Relaxed structures: Ba3NiN2O

In Ba3NiN2O, one O atom in 4 was replaced by P, Cl or As. All runs used one cell of 28 atoms, in which the atoms and the lattice relaxed.

P substituting for O in Ba3NiN2O (P4/mmm), 1 in 4, spin-polarized, relaxed in r2SCAN:
{"group": "I4/mmm", "cell": {"a": 8.219, "c": 18.622}, "sites": [["Ba", "4e", 0, 0, 0.1461], ["Ba", "4e", 0, 0, 0.3392], ["Ba", "8g", 0, 0.5, 0.1436], ["Ba", "8h", 0.2388, 0.2388, 0], ["N", "16m", 0.2432, 0.2432, 0.1575], ["Ni", "8f", 0.25, 0.25, 0.25], ["O", "2a", 0, 0, 0], ["O", "4c", 0, 0.5, 0], ["P", "2b", 0, 0, 0.5]]}

P substituting for O in Ba3NiN2O (P4/mmm), 1 in 4, spin-polarized, relaxed in PBEsol:
{"group": "I4/mmm", "cell": {"a": 8.11, "c": 18.418}, "sites": [["Ba", "4e", 0, 0, 0.1465], ["Ba", "4e", 0, 0, 0.3388], ["Ba", "8g", 0, 0.5, 0.1436], ["Ba", "8h", 0.2382, 0.2382, 0], ["N", "16m", 0.2433, 0.2433, 0.1566], ["Ni", "8f", 0.25, 0.25, 0.25], ["O", "2a", 0, 0, 0], ["O", "4c", 0, 0.5, 0], ["P", "2b", 0, 0, 0.5]]}

P substituting for O in Ba3NiN2O (P4/mmm), 1 in 4, spin-polarized, relaxed in r2SCAN+rVV10:
{"group": "I4/mmm", "cell": {"a": 8.171, "c": 18.542}, "sites": [["Ba", "4e", 0, 0, 0.1462], ["Ba", "4e", 0, 0, 0.3389], ["Ba", "8g", 0, 0.5, 0.1436], ["Ba", "8h", 0.2383, 0.2383, 0], ["N", "16m", 0.2435, 0.2435, 0.1572], ["Ni", "8f", 0.25, 0.25, 0.25], ["O", "2a", 0, 0, 0], ["O", "4c", 0, 0.5, 0], ["P", "2b", 0, 0, 0.5]]}

Cl substituting for O in Ba3NiN2O (P4/mmm), 1 in 4, spin-polarized, relaxed in r2SCAN:
{"group": "I4/mmm", "cell": {"a": 8.182, "c": 18.382}, "sites": [["Ba", "4e", 0, 0, 0.1487], ["Ba", "4e", 0, 0, 0.3364], ["Ba", "8g", 0, 0.5, 0.1471], ["Ba", "8h", 0.2341, 0.2341, 0], ["Cl", "2b", 0, 0, 0.5], ["N", "16m", 0.2487, 0.2487, 0.1547], ["Ni", "8f", 0.25, 0.25, 0.25], ["O", "2a", 0, 0, 0], ["O", "4c", 0, 0.5, 0]]}

Cl substituting for O in Ba3NiN2O (P4/mmm), 1 in 4, spin-polarized, relaxed in PBEsol:
{"group": "I4/mmm", "cell": {"a": 8.069, "c": 18.205}, "sites": [["Ba", "4e", 0, 0, 0.1634], ["Ba", "4e", 0, 0, 0.3511], ["Ba", "8g", 0, 0.5, 0.1471], ["Ba", "8h", 0.2342, 0.2342, 0.5], ["Cl", "2a", 0, 0, 0], ["N", "16m", 0.2488, 0.2488, 0.346], ["Ni", "8f", 0.25, 0.25, 0.25], ["O", "2b", 0, 0, 0.5], ["O", "4c", 0, 0.5, 0]]}

Cl substituting for O in Ba3NiN2O (P4/mmm), 1 in 4, spin-polarized, relaxed in r2SCAN+rVV10:
{"group": "I4/mmm", "cell": {"a": 8.134, "c": 18.305}, "sites": [["Ba", "4e", 0, 0, 0.149], ["Ba", "4e", 0, 0, 0.3365], ["Ba", "8g", 0, 0.5, 0.1472], ["Ba", "8h", 0.234, 0.234, 0], ["Cl", "2b", 0, 0, 0.5], ["N", "16m", 0.2489, 0.2489, 0.1544], ["Ni", "8f", 0.25, 0.25, 0.25], ["O", "2a", 0, 0, 0], ["O", "4c", 0, 0.5, 0]]}

As substituting for O in Ba3NiN2O (P4/mmm), 1 in 4, spin-polarized, relaxed in r2SCAN:
{"group": "I4/mmm", "cell": {"a": 8.241, "c": 18.644}, "sites": [["As", "2b", 0, 0, 0.5], ["Ba", "4e", 0, 0, 0.1464], ["Ba", "4e", 0, 0, 0.3372], ["Ba", "8g", 0, 0.5, 0.1434], ["Ba", "8h", 0.2365, 0.2365, 0], ["N", "16m", 0.2424, 0.2424, 0.1575], ["Ni", "8f", 0.25, 0.25, 0.25], ["O", "2a", 0, 0, 0], ["O", "4c", 0, 0.5, 0]]}

As substituting for O in Ba3NiN2O (P4/mmm), 1 in 4, spin-polarized, relaxed in PBEsol:
{"group": "I4/mmm", "cell": {"a": 8.131, "c": 18.441}, "sites": [["As", "2b", 0, 0, 0.5], ["Ba", "4e", 0, 0, 0.1468], ["Ba", "4e", 0, 0, 0.3368], ["Ba", "8g", 0, 0.5, 0.1434], ["Ba", "8h", 0.2359, 0.2359, 0], ["N", "16m", 0.2425, 0.2425, 0.1567], ["Ni", "8f", 0.25, 0.25, 0.25], ["O", "2a", 0, 0, 0], ["O", "4c", 0, 0.5, 0]]}

As substituting for O in Ba3NiN2O (P4/mmm), 1 in 4, spin-polarized, relaxed in r2SCAN+rVV10:
{"group": "I4/mmm", "cell": {"a": 8.192, "c": 18.564}, "sites": [["As", "2b", 0, 0, 0.5], ["Ba", "4e", 0, 0, 0.1464], ["Ba", "4e", 0, 0, 0.3369], ["Ba", "8g", 0, 0.5, 0.1434], ["Ba", "8h", 0.2361, 0.2361, 0], ["N", "16m", 0.2427, 0.2427, 0.1572], ["Ni", "8f", 0.25, 0.25, 0.25], ["O", "2a", 0, 0, 0], ["O", "4c", 0, 0.5, 0]]}
